Relaxed structures: P-43n Ag3PO4(110) on Fd-3m ZnAl2O4(110)

1 cell of Ag3PO4(110) on 1 of ZnAl2O4(110), with [001] along [1-10]; the film is strained by −4.7% and −4.7% in the plane and +7.2% along its normal. The learned potential PET-MAD placed the film on the substrate, for up to three pairs of terminations. DFT then relaxed up to 6 Å on each side of the interface, with the rest of the substrate held and the rest of the film rigid, and the same atoms of each slab alone.

The interface (36 Ag, 28 Al, 104 O, 12 P and 14 Zn atoms), relaxed in r2SCAN+rVV10:
194
Lattice="5.7 0 0 0 8.0611 0 0 0 60.48" pbc="T T F"
O 2.866 4.608 6.871
O 2.851 1.198 7.354
Al 2.853 3.015 7.402
Zn 2.852 5.989 8.179
O 1.526 2.832 8.628
O 4.173 2.827 8.635
O 1.37 7.19 8.625
O 4.332 7.191 8.628
Al 1.566 0.882 8.696
Al 4.135 0.881 8.7
Zn 5.697 3.913 8.76
O 0.002 0.923 9.686
Al 0.001 7.003 9.828
O 2.848 1.16 9.977
Al 2.848 3.041 10.095
O 2.85 4.896 10.133
O 0 5.151 10.134
Zn 0 1.968 11.399
O 1.558 3.135 11.44
O 4.139 3.135 11.441
Al 1.438 5.068 11.408
Al 4.261 5.068 11.407
O 1.243 6.94 11.412
O 4.456 6.94 11.413
Zn 2.85 7.971 11.478
O 2.85 4.924 12.677
O 0 5.153 12.677
Al 2.85 3.023 12.839
Al 0 7.053 12.839
O 0 0.893 13.001
O 2.85 1.122 13.001
Al 1.425 1.008 14.264
Al 4.275 1.008 14.264
O 1.587 2.908 14.264
O 4.113 2.908 14.264
Zn 0 4.03 14.264
Zn 2.85 6.046 14.264
O 1.263 7.168 14.264
O 4.437 7.168 14.264
O 0 0.893 15.527
O 2.85 1.122 15.527
Al 2.85 3.023 15.689
Al 0 7.053 15.689
O 2.85 4.924 15.851
O 0 5.153 15.851
Zn 2.85 0 17.114
Zn 0 2.015 17.114
O 1.587 3.137 17.114
O 4.113 3.137 17.114
Al 1.425 5.038 17.114
Al 4.275 5.038 17.114
O 1.263 6.939 17.114
O 4.437 6.939 17.114
O 2.85 4.924 18.377
O 0 5.153 18.377
Al 2.85 3.023 18.539
Al 0 7.053 18.539
O 0 0.893 18.701
O 2.85 1.122 18.701
Al 1.425 1.008 19.964
Al 4.275 1.008 19.964
O 1.587 2.908 19.964
O 4.113 2.908 19.964
Zn 0 4.03 19.964
Zn 2.85 6.046 19.964
O 1.263 7.168 19.964
O 4.437 7.168 19.964
O 0 0.893 21.227
O 2.85 1.122 21.227
Al 2.85 3.023 21.389
Al 0 7.053 21.389
O 2.85 4.924 21.551
O 0 5.153 21.551
Zn 2.858 0.009 22.835
Zn 0.011 1.994 22.835
O 1.585 3.141 22.819
O 4.138 3.141 22.804
Al 1.436 5.051 22.808
Al 4.282 5.054 22.803
O 1.271 6.951 22.792
O 4.453 6.957 22.814
O 2.868 4.91 24.052
O 0.015 5.173 24.096
Al 2.875 3.028 24.218
Al 0.043 7.1 24.267
O 2.871 1.178 24.387
O 0.051 0.968 24.503
O 1.437 7.22 25.504
Zn 5.68 4.002 25.593
Zn 2.963 6.041 25.61
O 4.455 7.23 25.589
Al 1.514 0.988 25.715
Al 4.28 0.987 25.707
O 4.159 2.885 25.66
O 1.584 2.973 25.708
O 2.905 1.19 26.945
Al 2.832 3.079 27.042
O 0.092 1.013 27.126
O 3.26 4.847 27.099
Ag 0.266 6.37 27.199
Ag 2.81 7.061 28.139
Ag 4.965 4.304 28.341
P 0.004 0.881 28.697
O 2.168 3.204 28.751
O 4.773 7.767 29.105
O 5.036 2.192 29.158
O 1.05 5.453 29.25
O 1.345 0.587 29.342
P 2.012 4.343 29.773
O 3.398 4.98 30.087
Ag 3.179 0.711 30.662
Ag 0.404 6.866 31.008
Ag 4.829 2.939 31.094
O 1.365 3.839 31.068
Ag 3.455 6.064 31.929
Ag 2.2 2.565 32.581
O 1.473 8.04 32.779
Ag 5.075 0.788 32.883
O 4.223 3.892 32.869
O 0.351 5.207 34.005
O 3.209 6.704 33.996
P 5.176 3.936 34.086
P 2.323 7.968 34.077
O 3.198 1.18 34.16
O 0.359 2.669 34.164
Ag 2.226 4.916 35.297
Ag 5.069 6.975 35.32
O 4.309 3.982 35.365
O 1.455 7.917 35.355
Ag 3.699 1.913 36.348
Ag 0.849 1.919 36.353
O 1.455 3.986 37.335
O 4.305 7.916 37.345
Ag 5.071 4.918 37.401
Ag 2.219 6.975 37.377
O 0.351 1.177 38.54
O 3.209 2.673 38.531
P 2.323 3.938 38.612
P 5.176 7.966 38.622
O 3.198 5.21 38.695
O 0.359 6.7 38.699
Ag 2.226 0.885 39.833
Ag 5.069 2.945 39.855
O 1.455 3.886 39.89
O 4.309 8.013 39.9
Ag 3.699 5.944 40.883
Ag 0.849 5.95 40.888
Ag 5.071 0.888 41.936
Ag 2.219 2.945 41.912
O 4.305 3.886 41.88
O 1.455 8.016 41.87
O 0.351 5.207 43.075
O 3.209 6.704 43.066
P 2.323 7.968 43.148
O 3.198 1.18 43.23
O 0.359 2.669 43.234
P 5.176 3.936 43.157
O 4.309 3.982 44.435
Ag 2.226 4.916 44.368
Ag 5.069 6.975 44.391
O 1.455 7.917 44.425
Ag 0.849 1.919 45.423
Ag 3.699 1.913 45.418
O 1.455 3.986 46.405
Ag 2.219 6.975 46.447
O 4.305 7.916 46.416
Ag 5.071 4.918 46.471
O 0.351 1.177 47.61
O 3.209 2.673 47.602
P 2.323 3.938 47.683
P 5.176 7.966 47.692
O 3.198 5.21 47.766
O 0.359 6.7 47.77
Ag 2.141 0.763 48.913
Ag 5.032 3.068 48.9
O 1.469 3.876 48.982
O 4.276 8.029 48.959
Ag 1.429 5.911 50.008
Ag 4.253 6.162 50.108
Ag 2.717 2.762 50.77
Ag 5.147 0.905 50.854
O 4.54 4.234 51.01
O 1.6 7.872 51.065
O 0.61 2.621 51.768
P 5.52 3.873 52.174
O 3.276 1.168 52.399
O 0.801 5.045 52.373
P 2.374 7.979 52.432
O 3.236 6.702 52.557
Ag 5.285 6.922 53.072
Ag 2.702 4.372 53.158
O 4.713 3.62 53.469
O 1.379 0 53.608
Ag 5.32 1.454 53.837

The strained slab of P-43n Ag3PO4(110) alone (36 Ag, 48 O and 12 P atoms), relaxed in r2SCAN+rVV10:
96
Lattice="5.7 0 0 0 8.0611 0 0 0 40.32" pbc="T T F"
Ag 2.595 2.12 7.201
O 4.371 0.664 7.43
O 2.013 4.316 7.57
Ag 5.686 5.083 7.844
Ag 2.573 7.588 7.984
O 0.524 7.385 8.492
P 5.36 0.604 8.611
O 0.559 1.856 8.638
O 3.791 5.717 8.712
P 2.791 4.557 8.883
O 3.553 3.288 9.299
O 4.586 0.503 9.975
O 1.793 4.924 10.029
Ag 2.408 1.562 10.189
Ag 5.673 3.461 10.243
Ag 1.496 6.838 10.947
Ag 4.368 6.608 11.048
O 1.531 0.651 12.089
Ag 5.096 1.469 12.109
Ag 2.3 3.737 12.13
O 4.431 4.56 12.067
O 0.468 5.891 13.279
O 3.326 7.387 13.271
P 2.44 0.59 13.352
O 3.314 1.863 13.434
O 0.476 3.352 13.439
P 5.293 4.619 13.361
O 1.571 0.539 14.629
O 4.425 4.666 14.639
Ag 2.343 5.599 14.572
Ag 5.186 7.658 14.595
Ag 0.965 2.603 15.627
Ag 3.816 2.597 15.622
O 4.422 0.538 16.62
O 1.572 4.669 16.609
Ag 5.188 5.601 16.675
Ag 2.336 7.658 16.651
O 0.468 1.86 17.814
O 3.326 3.356 17.806
P 5.293 0.588 17.896
P 2.44 4.621 17.887
O 3.314 5.894 17.97
O 0.476 7.383 17.974
Ag 2.343 1.569 19.107
Ag 5.186 3.628 19.13
O 4.425 0.635 19.174
O 1.571 4.569 19.164
Ag 0.965 6.633 20.162
Ag 3.816 6.627 20.157
O 1.572 0.638 21.144
Ag 5.188 1.571 21.211
Ag 2.336 3.628 21.186
O 4.422 4.569 21.155
O 0.468 5.891 22.35
O 3.326 7.387 22.341
P 2.44 0.59 22.422
P 5.293 4.619 22.431
O 3.314 1.863 22.505
O 0.476 3.352 22.509
Ag 2.343 5.599 23.642
O 1.571 0.539 23.7
O 4.425 4.666 23.71
Ag 5.186 7.658 23.665
Ag 0.965 2.603 24.697
Ag 3.816 2.597 24.692
O 4.422 0.538 25.69
O 1.572 4.669 25.679
Ag 5.188 5.601 25.746
Ag 2.336 7.658 25.722
O 0.468 1.86 26.885
O 3.326 3.356 26.876
P 5.293 0.588 26.966
P 2.44 4.621 26.957
O 3.314 5.894 27.04
O 0.476 7.383 27.044
O 4.393 0.651 28.234
Ag 2.257 1.446 28.187
Ag 5.149 3.751 28.175
O 1.586 4.559 28.257
Ag 1.546 6.594 29.282
Ag 4.37 6.845 29.383
Ag 2.833 3.445 30.044
Ag 5.264 1.588 30.128
O 1.717 0.494 30.34
O 4.657 4.918 30.284
O 0.727 3.304 31.042
P 5.636 4.557 31.449
O 0.918 5.728 31.648
P 2.49 0.602 31.706
O 3.393 1.851 31.673
O 3.353 7.385 31.831
Ag 5.402 7.605 32.346
Ag 2.818 5.056 32.432
O 4.829 4.303 32.744
O 1.495 0.683 32.882
Ag 5.436 2.137 33.112
